Relaxed structures from a DFT study of these cases:
- Si in place of one Al atom in the top plane of the Al-terminated γ-TiAl(110) surface; indices of the four-atom cell
- Si in place of one Al atom 2.7 Å below the Al-terminated γ-TiAl(110) surface; indices of the four-atom cell
- Si in place of one Al atom 5.5 Å below the Al-terminated γ-TiAl(110) surface; indices of the four-atom cell

They can include metastable forms, forms that only their symmetry keeps from distorting, and reference structures, such as a clean host or a free molecule. Many lattices were held, and may come from another functional. Learned potentials proposed many of the starting structures, and made any amorphous part.

A slab (29 Al, 1 Si and 24 Ti atoms), relaxed in rev-vdW-DF2 with the first 18 atoms held:
54
Lattice="8.5959 0 0 -2.7507 7.9604 0 0 0 24.7" pbc="T T F"
Al 4.298 0 5.5
Al -0.459 1.327 5.5
Al 3.381 2.654 5.5
Al -1.375 3.98 5.5
Al 2.464 5.307 5.5
Al -2.292 6.634 5.5
Ti 1.92 0.663 6.904
Ti 5.759 1.99 6.904
Ti 1.003 3.317 6.904
Ti 4.842 4.644 6.904
Ti 0.086 5.97 6.904
Ti 3.925 7.297 6.904
Al 4.298 0 8.307
Al -0.459 1.327 8.307
Al 3.381 2.654 8.307
Al -1.375 3.98 8.307
Al 2.464 5.307 8.307
Al -2.292 6.634 8.307
Ti 1.916 0.663 9.73
Ti 5.763 1.991 9.73
Ti 0.998 3.315 9.729
Ti 4.847 4.645 9.727
Ti 0.081 5.969 9.727
Ti 3.93 7.299 9.729
Al 4.298 0.002 11.117
Al -0.459 1.327 11.12
Al 3.381 2.653 11.117
Al -1.375 3.981 11.118
Al 2.463 5.308 11.101
Al -2.293 6.635 11.118
Ti 1.912 0.662 12.507
Ti 5.766 1.995 12.507
Ti 0.996 3.316 12.51
Ti 4.844 4.646 12.504
Ti 0.082 5.972 12.505
Ti 3.931 7.302 12.51
Al 4.297 0.005 13.911
Al -0.46 1.329 13.94
Al 3.379 2.654 13.911
Al 7.211 3.979 13.935
Al 2.463 5.31 13.872
Al -2.285 6.639 13.935
Ti 4.814 4.666 15.348
Ti 0.111 5.954 15.348
Ti 1.959 0.684 15.359
Ti 5.716 1.975 15.359
Ti 1.001 3.345 15.36
Ti 3.925 7.276 15.36
Si 2.463 5.311 16.428
Al -0.46 1.331 16.659
Al 3.365 2.701 16.655
Al 7.182 3.977 16.652
Al -2.257 6.644 16.652
Al 1.56 7.919 16.655

A slab (29 Al, 1 Si and 24 Ti atoms), relaxed in rev-vdW-DF2 with the first 18 atoms held:
54
Lattice="8.5959 0 0 -2.7507 7.9604 0 0 0 24.7" pbc="T T F"
Al 4.298 0 5.5
Al -0.459 1.327 5.5
Al 3.381 2.654 5.5
Al -1.375 3.98 5.5
Al 2.464 5.307 5.5
Al -2.292 6.634 5.5
Ti 1.92 0.663 6.904
Ti 5.759 1.99 6.904
Ti 1.003 3.317 6.904
Ti 4.842 4.644 6.904
Ti 0.086 5.97 6.904
Ti 3.925 7.297 6.904
Al 4.298 0 8.307
Al -0.459 1.327 8.307
Al 3.381 2.654 8.307
Al -1.375 3.98 8.307
Al 2.464 5.307 8.307
Al -2.292 6.634 8.307
Ti 1.917 0.666 9.733
Ti 5.759 1.993 9.735
Ti 1.003 3.315 9.735
Ti 4.844 4.643 9.733
Ti 0.081 5.97 9.724
Ti 3.929 7.299 9.724
Al 8.134 1.333 11.125
Al 3.38 2.655 11.092
Al -1.373 3.978 11.125
Al 2.463 5.312 11.101
Al -2.293 6.635 11.122
Al 1.547 7.958 11.101
Ti 1.949 0.693 12.505
Ti 5.709 1.992 12.507
Ti 1.05 3.32 12.508
Ti 4.81 4.619 12.506
Ti 0.1 5.978 12.492
Ti 3.909 7.295 12.492
Al 8.125 1.334 13.898
Si 3.38 2.657 13.916
Al -1.366 3.981 13.897
Al 2.461 5.322 13.906
Al -2.294 6.638 13.898
Al 1.547 7.953 13.906
Ti 1.944 0.69 15.296
Ti 5.71 1.99 15.297
Ti 1.048 3.326 15.298
Ti 4.815 4.627 15.296
Ti 0.089 5.975 15.314
Ti 3.918 7.302 15.313
Al -0.463 1.343 16.605
Al 3.379 2.659 16.627
Al 7.221 3.973 16.604
Al 2.463 5.322 16.635
Al -2.295 6.639 16.612
Al 1.544 7.957 16.635

A slab (29 Al, 1 Si and 24 Ti atoms), relaxed in rev-vdW-DF2 with the first 18 atoms held:
54
Lattice="8.5959 0 0 -2.7507 7.9604 0 0 0 24.7" pbc="T T F"
Al 4.298 0 5.5
Al -0.459 1.327 5.5
Al 3.381 2.654 5.5
Al -1.375 3.98 5.5
Al 2.464 5.307 5.5
Al -2.292 6.634 5.5
Ti 1.92 0.663 6.904
Ti 5.759 1.99 6.904
Ti 1.003 3.317 6.904
Ti 4.842 4.644 6.904
Ti 0.086 5.97 6.904
Ti 3.925 7.297 6.904
Al 4.298 0 8.307
Al -0.459 1.327 8.307
Al 3.381 2.654 8.307
Al -1.375 3.98 8.307
Al 2.464 5.307 8.307
Al -2.292 6.634 8.307
Ti 1.944 0.688 9.73
Ti 5.72 1.993 9.73
Ti 1.042 3.315 9.73
Ti 4.817 4.619 9.73
Ti 0.097 5.974 9.721
Ti 3.914 7.294 9.721
Al 8.127 1.331 11.099
Si 3.38 2.656 11.101
Al -1.367 3.981 11.1
Al 2.462 5.316 11.101
Al -2.294 6.636 11.1
Al 1.547 7.956 11.101
Ti 1.946 0.694 12.471
Ti 5.713 1.996 12.47
Ti 1.046 3.32 12.471
Ti 4.813 4.622 12.472
Ti 0.098 5.979 12.484
Ti 3.911 7.297 12.484
Al 4.296 0.002 13.904
Al 8.132 1.337 13.883
Al 3.379 2.659 13.909
Al -1.375 3.983 13.883
Al 2.462 5.316 13.904
Al -2.294 6.64 13.885
Ti 1.919 0.673 15.311
Ti 5.753 1.998 15.309
Ti 1.004 3.324 15.31
Ti 4.839 4.65 15.311
Ti 0.08 5.977 15.32
Ti 3.927 7.306 15.32
Al 4.294 0.009 16.635
Al -0.461 1.337 16.621
Al 3.379 2.662 16.638
Al 7.217 3.986 16.621
Al 2.463 5.315 16.636
Al -2.295 6.642 16.624
